Relaxed point defects in CdIn2SSe3 (R-3m)

Each is one defect in a periodic cell, named by the atoms that it adds and removes. Nearby atoms may have rearranged, and its site needn't be the most stable one. Unless it was free, the lattice is the bulk crystal's, which may come from another functional.

Cd in place of one S atom (Cd9In16S7Se24, charge -2, atomic moments summing to 1.2 μB), relaxed in r2SCAN+rVV10:
56
Lattice="-7.9533 -4.5918 6.4995 0 9.1837 6.4995 -7.9533 4.5918 -6.4995" pbc="T T T"
Cd -7.97 4.674 -4.111
In -11.849 2.336 -3.259
In -4.062 2.343 -3.254
In -7.95 9.088 -3.258
Se -13.782 1.244 -1.638
Se -2.122 1.243 -1.635
Se -11.926 4.492 -1.63
Se -3.979 4.495 -1.627
Se -9.866 8.08 -1.611
Se -7.959 11.304 -1.647
Cd -7.92 4.593 -1.51
In -9.856 3.372 0.147
In -6.07 3.368 0.178
In -7.896 6.941 0.161
S -11.94 2.287 1.29
S -3.972 2.283 1.299
S -7.945 9.246 1.297
Se -9.835 5.71 1.741
Se -6.04 5.71 1.789
Se -7.981 2.315 1.897
Cd -11.952 6.91 2.637
Cd -7.955 -0.139 2.686
Cd -3.924 6.943 2.653
In -7.96 4.601 3.352
Cd -11.836 2.299 3.798
Cd -4.037 2.316 3.813
Cd -7.937 9.089 3.803
Se -13.955 3.515 4.875
Se -10.036 10.32 4.864
Se -5.859 10.314 4.87
Se -9.838 3.525 5.004
Se -6.07 3.514 5.001
Se -7.96 6.755 5.007
S -11.905 6.884 5.137
S -4.002 6.87 5.146
S -7.956 0.032 5.168
In -9.974 -1.085 6.429
In -5.943 -1.084 6.422
In -13.882 5.741 6.408
In -2.033 5.708 6.41
In -11.917 9.176 6.429
In -3.984 9.168 6.429
In -7.953 2.307 6.558
In -9.951 5.747 6.562
In -5.966 5.738 6.562
Se -7.955 -2.104 7.927
S -7.954 4.598 7.898
Se -2.114 7.95 7.956
Se -13.797 7.969 7.96
Se -9.824 1.083 8.11
Se -6.08 1.083 8.103
Se -3.966 4.736 8.099
Se -11.952 4.753 8.099
Se -10.085 7.972 8.094
Se -5.827 7.967 8.093
Cd -7.951 4.58 10.418

Cd in place of one S atom (Cd9In16S7Se24, charge -4), loosely relaxed in r2SCAN+rVV10:
56
Lattice="-7.9533 -4.5918 6.4995 0 9.1837 6.4995 -7.9533 4.5918 -6.4995" pbc="T T T"
Cd -7.956 4.598 -4.068
In -11.852 2.326 -3.263
In -4.041 2.327 -3.26
In -7.946 8.98 -3.219
Se -13.781 1.208 -1.638
Se -2.115 1.205 -1.635
Se -9.912 8.019 -1.61
Se -5.979 8.035 -1.606
Se -7.955 11.254 -1.647
Cd -7.978 4.938 -1.515
In -9.866 3.552 -0.021
In -6.036 3.574 -0.043
In -7.942 6.851 0.412
S -11.917 2.316 1.209
S -3.988 2.324 1.206
S -7.951 9.252 1.331
Se -7.939 2.367 1.753
Se -9.94 5.663 1.953
Se -5.956 5.661 1.95
Cd -7.958 -0.016 2.684
Cd -12.024 6.949 2.711
Cd -3.874 6.95 2.709
In -7.949 4.479 3.368
Cd -11.826 2.436 3.695
Cd -4.076 2.432 3.695
Cd -7.944 9.096 3.826
Se -11.745 -0.035 4.718
Se -4.151 -0.038 4.717
Se -10.059 10.286 4.842
Se -5.842 10.297 4.845
Se -7.951 6.722 4.967
Se -9.819 3.465 5.061
Se -6.078 3.471 5.062
S -7.952 0.033 5.171
S -11.924 6.889 5.189
S -3.993 6.893 5.186
In -9.953 -1.098 6.402
In -5.946 -1.092 6.398
In -13.872 5.669 6.412
In -2.045 5.66 6.4
In -9.925 5.746 6.537
In -5.988 5.751 6.548
In -11.901 9.178 6.467
In -4.004 9.181 6.471
In -7.948 2.28 6.645
Se -7.946 -2.156 7.903
S -7.955 4.597 7.929
Se -13.799 7.918 7.966
Se -2.101 7.913 7.956
Se -11.91 4.729 8.099
Se -3.999 4.725 8.098
Se -10.041 7.952 8.087
Se -5.864 7.959 8.093
Se -9.813 1.036 8.156
Se -6.084 1.037 8.153
Cd -7.947 4.541 10.442

Cd in place of one S atom (Cd9In16S7Se24, charge +3, atomic moments summing to 0.6 μB), loosely relaxed in r2SCAN+rVV10:
56
Lattice="-7.9533 -4.5918 6.4995 0 9.1837 6.4995 -7.9533 4.5918 -6.4995" pbc="T T T"
Cd -7.953 4.685 -6.121
Cd -7.958 2.657 -3.254
In -7.952 9.254 -3.154
Se -9.986 1.347 -1.553
Se -5.911 1.34 -1.554
Se -13.863 1.178 -1.507
Se -2.045 1.177 -1.505
Se -11.937 4.418 -1.472
Se -3.971 4.415 -1.471
Se -9.783 8.144 -1.471
Se -6.123 8.148 -1.468
Se -7.955 11.453 -1.458
In -10.193 3.374 0.304
In -5.717 3.367 0.301
In -7.951 7.192 0.278
S -12.054 2.208 1.481
S -3.853 2.204 1.479
Se -7.955 2.469 1.518
Se -9.782 5.684 1.578
Se -6.124 5.682 1.574
S -7.952 9.395 1.553
Se -13.845 -1.136 1.667
Se -2.064 -1.141 1.657
Cd -7.953 0.032 2.645
Cd -11.931 6.873 2.644
Cd -3.978 6.872 2.642
In -11.844 -2.27 3.311
In -4.059 -2.268 3.312
In -7.952 4.521 3.289
Cd -11.993 2.273 4.014
Cd -3.915 2.275 4.011
Cd -7.948 8.955 4.098
Se -9.849 3.468 4.928
Se -6.057 3.47 4.931
Se -7.956 6.62 4.986
S -7.955 0.01 5.159
S -11.901 6.887 5.168
S -4.01 6.885 5.167
In -7.953 2.263 6.498
In -9.99 5.674 6.533
In -5.924 5.676 6.536
In -11.863 9.161 6.493
In -4.042 9.158 6.492
In -9.858 -1.128 6.589
In -6.051 -1.129 6.588
In -13.855 5.82 6.559
In -2.057 5.813 6.552
S -7.956 4.561 7.778
Se -10.04 7.958 8.108
Se -5.865 7.96 8.108
Se -7.954 -2.183 8.18
Se -9.806 1.095 8.158
Se -6.1 1.094 8.157
Se -11.947 4.753 8.181
Se -3.963 4.753 8.18
Cd -7.955 4.598 10.201

Cd in place of one S atom (Cd9In16S7Se24, charge -1, atomic moments summing to 0.6 μB), loosely relaxed in r2SCAN+rVV10:
56
Lattice="-7.9533 -4.5918 6.4995 0 9.1837 6.4995 -7.9533 4.5918 -6.4995" pbc="T T T"
Cd -7.984 4.671 -4.148
In -11.835 2.343 -3.263
In -4.078 2.343 -3.265
In -7.958 9.099 -3.275
Se -7.964 11.312 -1.657
Se -10 1.219 -1.583
Se -5.877 1.187 -1.594
Se -13.762 1.253 -1.649
Se -2.141 1.253 -1.643
Se -11.808 4.472 -1.562
Se -4.084 4.475 -1.579
Se -9.847 8.087 -1.608
Cd -7.878 4.62 -1.546
In -7.864 6.971 0.135
In -9.885 3.323 0.22
In -6.083 3.341 0.228
S -11.957 2.267 1.327
S -3.987 2.274 1.327
S -7.944 9.247 1.309
Se -9.808 5.653 1.667
Se -6.046 5.677 1.759
Se -8.003 2.307 1.883
Cd -11.938 6.87 2.596
Cd -3.926 6.924 2.641
Cd -7.967 -0.164 2.671
In -7.952 4.612 3.366
Cd -11.854 2.283 3.844
Cd -7.93 9.117 3.822
Cd -4.007 2.303 3.85
Se -13.956 3.544 4.863
Se -9.836 3.525 4.993
Se -6.063 3.506 4.995
Se -7.964 6.769 5.009
S -7.959 0.03 5.15
S -11.872 6.892 5.108
S -4.026 6.87 5.14
In -9.989 -1.087 6.428
In -5.945 -1.091 6.419
In -2.034 5.713 6.404
In -13.878 5.761 6.393
In -11.921 9.174 6.422
In -3.986 9.171 6.427
In -7.952 2.308 6.545
In -9.958 5.742 6.567
In -5.961 5.735 6.57
Se -7.964 -2.101 7.915
S -7.953 4.607 7.89
Se -2.119 7.948 7.944
Se -13.806 7.97 7.944
Se -9.825 1.085 8.091
Se -6.083 1.075 8.085
Se -11.967 4.745 8.097
Se -3.948 4.726 8.111
Se -10.104 7.976 8.095
Se -5.817 7.977 8.104
Cd -7.954 4.595 10.417

Cd in place of one S atom (Cd9In16S7Se24, charge -3, atomic moments summing to 0.6 μB), loosely relaxed in r2SCAN+rVV10:
56
Lattice="-7.9533 -4.5918 6.4995 0 9.1837 6.4995 -7.9533 4.5918 -6.4995" pbc="T T T"
Cd -7.959 4.593 -4.08
In -11.852 2.328 -3.269
In -4.04 2.322 -3.268
In -7.95 8.991 -3.232
Se -7.95 11.265 -1.651
Se -13.773 1.22 -1.643
Se -10.037 1.167 -1.627
Se -2.117 1.215 -1.642
Se -9.907 8.039 -1.615
Se -5.993 8.044 -1.61
Cd -7.968 5.001 -1.528
In -9.856 3.489 0.04
In -6.064 3.509 -0.003
In -7.942 6.892 0.408
S -11.917 2.307 1.24
S -3.997 2.315 1.228
S -7.956 9.267 1.345
Se -7.955 2.347 1.748
Se -9.938 5.618 1.892
Se -5.962 5.621 1.898
Cd -7.964 -0.055 2.672
Cd -12.021 6.922 2.685
Cd -3.885 6.926 2.687
In -7.945 4.491 3.367
Cd -11.841 2.409 3.735
Cd -4.059 2.41 3.725
Cd -7.945 9.123 3.848
Se -11.856 -0.06 4.79
Se -4.015 -0.057 4.802
Se -5.851 10.335 4.864
Se -9.814 3.467 5.044
Se -6.08 3.466 5.05
Se -7.952 6.733 4.97
S -7.948 0.029 5.152
S -11.898 6.9 5.17
S -4.02 6.898 5.173
In -9.955 -1.1 6.408
In -5.94 -1.092 6.401
In -13.867 5.685 6.4
In -2.047 5.678 6.386
In -9.933 5.742 6.535
In -5.979 5.745 6.548
In -11.908 9.188 6.463
In -3.994 9.188 6.463
In -7.95 2.281 6.63
Se -7.945 -2.156 7.895
S -7.954 4.613 7.912
Se -2.105 7.914 7.95
Se -13.799 7.92 7.959
Se -9.811 1.038 8.141
Se -6.09 1.038 8.139
Se -11.917 4.722 8.093
Se -3.987 4.721 8.098
Se -10.061 7.963 8.087
Se -5.843 7.971 8.097
Cd -7.943 4.552 10.432

Cd in place of one Se atom (Cd9In16S8Se23, charge +2), relaxed in r2SCAN+rVV10:
56
Lattice="-7.9533 -4.5918 6.4995 0 9.1837 6.4995 -7.9533 4.5918 -6.4995" pbc="T T T"
Cd -8.003 4.608 -3.852
In -7.788 9.09 -3.116
Se -13.816 1.228 -1.578
Se -10.063 1.217 -1.59
Se -5.862 1.259 -1.574
Se -11.951 4.465 -1.584
Se -9.814 8.15 -1.62
Se -7.995 11.315 -1.628
Se -3.907 4.483 -1.528
Se -5.999 8.054 -1.515
S -7.956 4.624 -1.335
In -4.048 0 0.03
In -9.936 3.449 -0.028
In -5.988 3.476 0.013
In -8.002 6.9 0.025
In -9.96 10.337 0.047
In -6.005 10.382 0.026
S -11.941 2.31 1.296
S -3.931 2.333 1.287
S -7.974 9.198 1.341
Se -7.967 2.456 1.605
Se -9.88 5.668 1.591
Se -6.089 5.725 1.584
Cd -7.996 0.035 2.642
Cd -11.949 6.927 2.648
Cd -3.993 6.916 2.76
In -7.961 4.64 3.212
In -4.022 11.458 3.21
In -3.98 -2.297 3.254
Cd -3.887 2.237 3.807
Cd -11.913 2.277 3.767
Cd -7.96 9.177 3.874
Se -5.962 3.608 4.787
Se -2.129 10.215 4.788
Se -8.003 6.743 4.921
Se -9.82 3.44 4.971
S -8.008 0.022 5.203
S -11.963 6.877 5.167
S -4.002 6.895 5.216
In -9.853 -1.5 6.318
In -7.644 2.393 6.339
In -5.968 -1.144 6.487
In -9.989 5.737 6.513
In -6.005 5.792 6.519
In -11.926 9.178 6.484
Cd -10.543 1.467 7.086
S -7.962 4.548 7.79
Se -7.987 -2.099 8.103
Se -6.15 1.091 8.104
Se -11.986 4.72 8.082
Se -4.02 4.733 8.081
Se -13.828 8.028 8.096
Se -10.084 7.963 8.11
Se -5.889 7.987 8.126
Se -2.131 7.997 8.082
Cd -7.845 4.534 10.301

Cd in place of one Se atom (Cd9In16S8Se23, charge +4), relaxed in r2SCAN+rVV10:
56
Lattice="-7.9533 -4.5918 6.4995 0 9.1837 6.4995 -7.9533 4.5918 -6.4995" pbc="T T T"
Cd -7.949 4.6 -3.848
Se -13.802 1.19 -1.589
Se -10.052 1.222 -1.57
Se -11.915 4.464 -1.593
Se -9.757 8.102 -1.61
Se -7.932 11.284 -1.623
Se -3.882 4.508 -1.441
S -7.854 4.567 -1.317
In -9.898 3.47 -0.055
In -5.97 3.301 -0.01
In -7.922 6.843 0.008
In -9.858 10.272 0.071
Cd -3.959 6.899 0.169
S -11.91 2.3 1.2
S -3.912 2.294 1.275
S -7.851 9.134 1.319
Se -7.943 2.43 1.612
Se -9.799 5.644 1.612
Se -5.926 5.722 1.574
Cd -11.917 6.883 2.648
Cd -7.948 0.001 2.682
In -11.923 -2.263 3.248
In -7.972 4.568 3.239
Cd -5.209 7.62 3.302
In -11.917 11.464 3.263
In -15.722 4.481 3.373
Cd -11.82 2.187 3.598
Cd -3.872 2.228 3.803
Cd -8.064 9.226 3.832
Se -5.946 3.62 4.768
Se -2.123 10.21 4.781
Se -13.858 3.421 4.925
Se -7.881 6.749 4.856
Se -5.811 10.307 4.857
Se -9.841 3.357 5.091
S -8.006 0.022 5.227
S -11.861 6.824 5.177
S -3.948 6.859 5.263
In -9.834 -1.491 6.304
In -7.595 2.364 6.316
In -5.966 -1.157 6.443
In -13.875 5.782 6.508
In -9.841 5.799 6.497
In -11.91 9.148 6.455
In -5.903 5.761 6.582
In -3.952 9.11 6.587
S -7.916 4.541 7.768
Se -7.976 -2.112 8.096
Se -6.126 1.064 8.099
Se -11.92 4.618 8.078
Se -3.928 4.694 8.106
Se -2.052 7.926 8.113
Se -13.762 7.99 8.113
Se -10.05 7.957 8.113
Se -5.862 7.976 8.145
Cd -7.849 4.522 10.295

Cd in place of one Se atom (Cd9In16S8Se23, charge -2), relaxed in r2SCAN+rVV10:
56
Lattice="-7.9533 -4.5918 6.4995 0 9.1837 6.4995 -7.9533 4.5918 -6.4995" pbc="T T T"
Cd -7.96 4.5 -3.779
In -4.002 2.358 -3.202
Se -7.963 11.312 -1.72
Se -9.995 1.2 -1.617
Se -5.883 1.272 -1.555
Se -11.814 4.447 -1.648
Se -3.986 4.531 -1.573
Se -2.119 1.241 -1.53
Se -6.034 8.077 -1.447
S -7.917 4.607 -1.296
In -13.801 3.411 -0.098
In -4.022 0.048 0.048
In -9.873 3.431 -0.019
In -8.035 6.918 0.027
In -6.009 10.41 0.031
In -5.902 3.533 0.081
S -11.853 2.276 1.267
S -8.016 9.239 1.303
S -4.015 2.283 1.379
Se -9.885 5.691 1.55
Cd -2.068 5.724 1.548
Se -15.637 2.265 1.619
Se -7.929 2.449 1.596
Se -6.174 5.755 1.667
Cd -7.937 -0.024 2.519
Cd -11.967 6.844 2.686
Cd -4.004 6.957 2.756
In -15.657 4.395 3.239
In -11.853 11.427 3.207
In -8.02 4.636 3.264
Cd -12.019 2.287 3.758
Cd -7.892 9.155 3.828
Cd -4.078 2.314 3.879
Se -1.853 3.538 4.765
Se -9.989 3.629 4.763
Se -13.733 10.328 4.854
S -7.726 -0.145 4.977
Se -6.142 3.527 4.95
Se -8.008 6.778 4.958
S -11.938 6.887 5.184
S -4.077 6.933 5.258
In -8.074 2.185 6.383
In -2.028 5.76 6.381
In -9.703 -1.149 6.549
In -11.891 9.17 6.467
In -9.988 5.686 6.552
In -6.025 5.732 6.575
S -7.984 4.67 7.883
Se -3.947 4.666 8.048
Se -2.068 7.964 8.041
Se -6.018 1.005 8.069
Se -12.019 4.796 8.15
Se -13.805 8.011 8.089
Se -10.079 7.971 8.084
Se -5.816 7.95 8.115
Cd -7.994 4.655 10.376

Cd in place of one Se atom (Cd9In16S8Se23, charge -4), loosely relaxed in r2SCAN+rVV10:
56
Lattice="-7.9533 -4.5918 6.4995 0 9.1837 6.4995 -7.9533 4.5918 -6.4995" pbc="T T T"
Cd -7.936 4.535 -3.843
In -4.007 2.372 -3.206
Se -11.851 4.4 -1.661
Se -4.142 4.57 -1.655
Se -9.98 1.162 -1.612
Se -5.902 1.252 -1.57
Se -6.125 8.176 -1.563
Se -2.193 1.288 -1.503
Se -7.956 11.533 -1.486
S -7.975 4.572 -1.341
In -13.839 3.299 -0.101
In -8.055 6.918 -0.063
In -4.05 0.024 0.05
In -9.922 3.419 -0.023
In -5.941 3.526 0.049
In -6.039 10.384 0.038
In -1.932 3.518 0.165
S -11.847 2.221 1.284
S -8.037 9.208 1.309
S -4.166 2.211 1.437
Se -13.572 5.608 1.359
Se -15.664 2.267 1.561
Se -7.964 2.438 1.578
Se -9.824 5.669 1.574
Se -6.186 5.762 1.589
Se -4.1 9.364 1.652
Cd -7.937 0.007 2.572
Cd -11.811 6.928 2.725
Cd -4.01 6.899 2.702
In -15.638 4.714 3.016
In -11.827 11.437 3.189
In -8.016 4.613 3.257
Cd -12.046 2.408 3.787
Cd -7.888 9.118 3.818
Cd -4.054 2.298 3.959
Se -1.89 3.518 4.793
Se -13.683 10.278 4.826
Se -9.91 3.486 4.857
Se -6.135 3.56 4.909
S -7.767 -0.18 5.017
Se -8.037 6.746 4.965
S -11.912 6.84 5.199
S -4.133 6.922 5.236
In -2.045 5.743 6.322
In -7.832 2.095 6.499
In -11.847 9.123 6.485
In -10.001 5.585 6.567
In -6.053 5.731 6.589
S -7.977 4.645 7.938
Se -3.935 4.689 8.035
Se -2.074 7.951 8.028
Se -10.034 7.925 8.09
Se -5.86 7.943 8.111
Se -13.786 7.98 8.088
Cd -9.841 1.231 8.209
Cd -8.043 4.77 10.438

Cd in place of one Se atom (Cd9In16S8Se23, charge +3, atomic moments summing to 0.6 μB), relaxed in r2SCAN+rVV10:
56
Lattice="-7.9533 -4.5918 6.4995 0 9.1837 6.4995 -7.9533 4.5918 -6.4995" pbc="T T T"
Cd -7.967 4.616 -3.854
In -3.989 2.308 -3.251
Se -5.832 1.133 -1.597
Se -13.806 1.191 -1.588
Se -10.058 1.22 -1.578
Se -11.912 4.464 -1.596
Se -9.751 8.093 -1.61
Se -7.918 11.278 -1.62
Se -3.858 4.501 -1.455
S -7.879 4.574 -1.332
In -9.901 3.471 -0.055
In -5.96 3.343 0.021
In -7.926 6.835 0.01
In -9.869 10.281 0.056
Cd -3.92 6.858 0.212
S -11.92 2.304 1.198
S -3.88 2.286 1.28
S -7.866 9.138 1.317
Se -7.964 2.422 1.604
Se -9.831 5.658 1.597
Se -5.971 5.704 1.599
Cd -11.94 6.892 2.646
Cd -7.959 0.004 2.669
In -7.982 4.584 3.24
Cd -5.296 7.663 3.317
In -11.918 11.46 3.264
In -15.7 4.465 3.386
Cd -11.744 2.164 3.596
Cd -3.845 2.224 3.797
Cd -8.054 9.225 3.839
Se -5.914 3.62 4.764
Se -2.1 10.197 4.779
Se -13.834 3.396 4.925
Se -7.896 6.767 4.894
Se -9.814 3.356 5.069
S -7.992 0.022 5.217
S -11.883 6.836 5.169
S -3.943 6.866 5.241
In -9.824 -1.499 6.285
In -7.578 2.375 6.297
In -5.963 -1.15 6.441
In -13.869 5.768 6.51
In -9.864 5.777 6.521
In -11.925 9.146 6.458
In -5.899 5.769 6.568
In -3.948 9.111 6.578
S -7.889 4.53 7.776
Se -7.973 -2.109 8.087
Se -6.129 1.072 8.097
Se -11.913 4.633 8.094
Se -3.935 4.698 8.1
Se -2.055 7.931 8.11
Se -13.791 7.989 8.104
Se -10.062 7.974 8.109
Se -5.858 7.975 8.148
Cd -7.826 4.502 10.29

Cd in place of one Se atom (Cd9In16S8Se23, charge -1, atomic moments summing to 0.6 μB), loosely relaxed in r2SCAN+rVV10:
56
Lattice="-7.9533 -4.5918 6.4995 0 9.1837 6.4995 -7.9533 4.5918 -6.4995" pbc="T T T"
Cd -7.954 4.495 -3.787
In -3.988 2.368 -3.207
Se -7.963 11.299 -1.718
Se -13.751 1.161 -1.639
Se -10.012 1.193 -1.61
Se -5.884 1.271 -1.574
Se -11.833 4.438 -1.628
Se -3.989 4.51 -1.561
Se -2.111 1.224 -1.544
Se -6.013 8.072 -1.453
S -7.941 4.617 -1.299
In -13.823 3.422 -0.091
In -4.046 0.039 0.038
In -9.887 3.428 -0.01
In -8.028 6.915 0.034
In -6.007 10.404 0.022
In -5.928 3.528 0.056
S -11.869 2.292 1.281
S -8.017 9.237 1.302
S -4.042 2.268 1.37
Cd -2.118 5.669 1.523
Se -15.631 2.271 1.629
Se -7.933 2.46 1.593
Se -9.893 5.688 1.569
Se -6.156 5.759 1.652
Cd -7.94 0.01 2.549
Cd -11.971 6.896 2.662
Cd -4.01 7.019 2.724
In -11.862 11.432 3.214
In -15.667 4.379 3.267
In -8.011 4.633 3.255
Cd -11.98 2.26 3.778
Cd -7.908 9.153 3.829
Cd -4.041 2.271 3.869
Se -1.859 3.538 4.784
Se -9.909 3.538 4.852
Se -6.099 3.548 4.921
S -7.763 -0.063 5.026
Se -8.009 6.764 4.95
S -11.938 6.882 5.165
S -4.061 6.948 5.232
In -7.949 2.235 6.38
In -2.02 5.779 6.393
In -9.984 5.701 6.541
In -11.899 9.172 6.473
In -9.728 -1.22 6.576
In -6.018 5.751 6.552
S -7.978 4.604 7.851
Se -3.957 4.696 8.034
Se -2.085 7.975 8.047
Se -6.062 1.033 8.075
Se -12.01 4.82 8.135
Se -5.84 7.944 8.121
Se -13.805 8.004 8.082
Se -10.064 7.98 8.084
Cd -7.982 4.621 10.365

Cd in place of one Se atom (Cd9In16S8Se23, charge -3, atomic moments summing to 0.6 μB), loosely relaxed in r2SCAN+rVV10:
56
Lattice="-7.9533 -4.5918 6.4995 0 9.1837 6.4995 -7.9533 4.5918 -6.4995" pbc="T T T"
Cd -7.948 4.496 -3.813
In -3.995 2.363 -3.214
Se -11.829 4.423 -1.655
Se -9.848 8.098 -1.677
Se -9.985 1.183 -1.619
Se -5.892 1.267 -1.573
Se -4.053 4.542 -1.61
Se -7.963 11.411 -1.628
Se -2.163 1.275 -1.512
Se -6.101 8.127 -1.531
S -7.944 4.59 -1.321
In -13.817 3.359 -0.109
In -4.041 0.04 0.038
In -9.899 3.423 -0.018
In -8.032 6.919 -0.018
In -6.032 10.399 0.016
In -5.925 3.53 0.057
S -11.845 2.246 1.277
S -8.029 9.226 1.301
S -4.087 2.252 1.408
Se -13.755 5.573 1.508
Se -15.642 2.228 1.558
Se -7.944 2.438 1.583
Se -9.839 5.679 1.557
Se -6.179 5.751 1.633
Se -4.096 9.379 1.639
Cd -7.943 -0.006 2.566
Cd -11.863 6.902 2.691
Cd -4.011 6.933 2.714
In -15.714 4.5 3.1
In -11.837 11.433 3.195
In -8.019 4.61 3.262
Cd -12.03 2.344 3.777
Cd -7.891 9.132 3.813
Cd -4.076 2.302 3.921
Se -9.937 3.544 4.824
Se -13.702 10.306 4.832
Se -6.137 3.552 4.939
S -7.759 -0.159 5.014
Se -8.033 6.758 4.953
S -11.921 6.868 5.181
S -4.117 6.933 5.24
In -2.04 5.76 6.343
In -7.913 2.151 6.477
In -11.867 9.149 6.472
In -9.807 -1.104 6.645
In -10.002 5.635 6.557
In -6.048 5.757 6.583
S -7.976 4.691 7.923
Se -3.943 4.693 8.038
Se -2.076 7.959 8.027
Se -13.794 7.989 8.081
Se -10.055 7.953 8.08
Se -5.833 7.966 8.119
Cd -9.879 1.222 8.172
Cd -8.026 4.711 10.426

Cd in place of one In atom (Cd9In15S8Se24, charge -1), relaxed in r2SCAN+rVV10:
56
Lattice="-7.9533 -4.5918 6.4995 0 9.1837 6.4995 -7.9533 4.5918 -6.4995" pbc="T T T"
Cd -7.953 4.566 -3.86
Se -13.833 1.242 -1.616
Se -10.029 1.241 -1.614
Se -5.829 1.215 -1.587
Se -2.116 1.216 -1.582
Se -11.931 4.465 -1.591
Se -3.973 4.479 -1.576
Se -9.828 8.106 -1.589
Se -6.084 8.106 -1.577
Se -7.966 11.361 -1.598
S -7.956 4.594 -1.331
Cd -11.936 0.001 -0.002
In -3.977 -0.001 0.001
In -13.914 3.416 0.001
In -9.949 3.416 0.002
In -5.968 3.442 -0.011
In -7.949 6.888 0
S -3.976 2.306 1.341
S -7.953 9.182 1.328
S -11.931 2.354 1.355
Se -7.941 2.416 1.592
Se -9.818 5.672 1.576
Se -6.076 5.668 1.587
Cd -7.955 -0.025 2.643
Cd -11.928 6.873 2.641
Cd -3.976 6.907 2.626
In -11.92 -2.268 3.23
In -7.958 4.588 3.247
In -15.897 4.591 3.252
In -11.93 11.454 3.265
Cd -11.929 2.315 3.851
Cd -3.976 2.283 3.868
Cd -7.951 9.218 3.857
Se -9.82 3.513 4.918
Se -6.076 3.514 4.91
Se -7.943 6.769 4.894
S -11.933 6.835 5.14
S -7.951 0.006 5.171
S -3.979 6.882 5.152
In -9.939 -1.147 6.499
In -7.953 2.299 6.502
In -5.972 5.747 6.497
In -1.989 5.742 6.5
In -13.916 5.772 6.497
In -9.95 5.77 6.485
S -7.957 4.593 7.825
Se -7.964 -2.174 8.098
Se -9.827 1.08 8.09
Se -6.086 1.08 8.075
Se -11.929 4.723 8.085
Se -3.979 4.708 8.072
Se -13.831 7.943 8.113
Se -10.026 7.945 8.104
Se -5.837 7.97 8.081
Se -2.117 7.968 8.082
Cd -7.952 4.619 10.352

In in place of one S atom (Cd8In17S7Se24, charge +1), relaxed in r2SCAN+rVV10:
56
Lattice="-7.9533 -4.5918 6.4995 0 9.1837 6.4995 -7.9533 4.5918 -6.4995" pbc="T T T"
Cd -7.957 4.626 -4.228
Se -13.729 1.273 -1.664
Se -5.941 1.29 -1.674
Se -2.166 1.271 -1.658
In -7.91 3.677 -1.729
Se -7.953 11.347 -1.658
Se -9.939 1.323 -1.649
Se -9.782 8.06 -1.566
Se -6.111 8.066 -1.57
Se -11.774 4.444 -1.504
Se -4.123 4.44 -1.519
In -7.935 7.18 0.236
In -9.964 3.355 0.39
In -5.977 3.372 0.385
S -11.973 2.245 1.405
S -3.959 2.253 1.395
S -7.952 9.411 1.36
Se -9.747 5.736 1.627
Se -6.149 5.754 1.654
Se -7.976 2.334 1.917
Cd -11.944 6.929 2.547
Cd -3.949 6.94 2.559
Cd -7.954 -0.161 2.708
In -11.995 -2.186 3.188
In -3.902 -2.178 3.194
In -0.001 4.566 3.23
In -7.95 4.628 3.392
Cd -7.949 9.035 3.844
Cd -11.907 2.242 3.945
Cd -3.981 2.248 3.937
Se -9.851 3.522 4.982
Se -6.049 3.514 4.982
Se -7.955 6.74 5.028
S -11.842 6.885 5.06
S -4.056 6.875 5.068
S -7.954 -0.005 5.186
In -13.859 5.802 6.372
In -2.043 5.796 6.377
In -11.861 9.185 6.365
In -4.042 9.184 6.361
In -9.977 -1.131 6.464
In -5.942 -1.133 6.462
In -7.95 2.294 6.523
In -9.954 5.717 6.578
In -5.95 5.717 6.581
S -7.948 4.58 7.887
Se -13.738 8.029 7.882
Se -2.17 8.031 7.883
Se -7.96 -2.113 8.004
Se -9.837 1.063 8.079
Se -6.066 1.059 8.077
Se -11.986 4.778 8.083
Se -3.915 4.779 8.095
Se -10.068 8.003 8.054
Se -5.835 8.005 8.06
Cd -7.947 4.631 10.414

In in place of one S atom (Cd8In17S7Se24, charge +3), relaxed in r2SCAN+rVV10:
56
Lattice="-7.9533 -4.5918 6.4995 0 9.1837 6.4995 -7.9533 4.5918 -6.4995" pbc="T T T"
Cd -7.936 4.586 -6.25
Se -9.966 3.429 -4.809
Se -5.937 3.437 -4.786
Se -7.949 6.919 -4.811
In -11.953 2.268 -3.182
In -3.926 2.274 -3.172
In -7.936 9.216 -3.183
In -8.034 4.602 -2.822
Se -13.873 1.167 -1.497
Se -2.023 1.167 -1.491
Se -10.09 1.251 -1.494
Se -5.808 1.252 -1.501
Se -11.906 4.408 -1.499
Se -3.981 4.408 -1.488
Se -9.768 8.107 -1.505
Se -6.119 8.128 -1.487
Se -7.951 11.432 -1.487
In -11.942 -0.041 0.094
In -3.969 -0.049 0.075
In -13.961 3.459 0.068
In -1.933 3.458 0.083
In -9.975 10.354 0.068
In -5.936 10.38 0.104
In -10.164 3.313 0.269
In -5.731 3.311 0.267
In -7.942 7.148 0.259
S -12.061 2.223 1.498
S -3.842 2.214 1.496
Se -7.947 2.461 1.541
Se -9.795 5.659 1.541
Se -6.101 5.657 1.541
S -7.957 9.339 1.495
Cd -7.949 0.021 2.647
Cd -11.911 6.884 2.665
Cd -3.986 6.89 2.654
In -7.948 4.592 3.274
Cd -11.963 2.269 4.038
Cd -3.953 2.273 4.035
Cd -7.952 9.206 4.035
Se -9.828 3.508 4.915
Se -6.077 3.51 4.921
Se -7.95 6.754 4.925
S -7.95 -0.015 5.186
S -11.952 6.902 5.2
S -3.96 6.89 5.189
In -7.955 2.273 6.492
In -9.966 5.747 6.483
In -5.943 5.746 6.496
S -7.956 4.596 7.744
Se -6.092 1.081 8.145
Se -3.977 4.734 8.148
Se -9.798 1.08 8.156
Se -11.919 4.744 8.153
Se -5.833 7.948 8.156
Se -10.066 7.951 8.153
Cd -7.957 4.581 10.162
